Relaxed surfaces of SrBi2Te4 (R-3m)

Miller indices refer to the conventional cell with roughly a = 4.5 Å, c = 43.9 Å. A slab's termination, or an adsorbate's site, needn't be the most stable one. Unless it was free, the lattice is the bulk crystal's, which may come from another functional.

A (0001) slab (2 Bi, 1 Sr and 4 Te atoms), relaxed in r2SCAN+rVV10:
7
Lattice="4.4821 0 0 -2.241 3.8816 0 0 0 26.815" pbc="T T F"
Te 0 0 7.702
Bi 0 2.588 9.351
Te 2.241 1.294 11.387
Sr 0 0 13.407
Te 0 2.588 15.428
Bi 2.241 1.294 17.464
Te 0 0 19.113
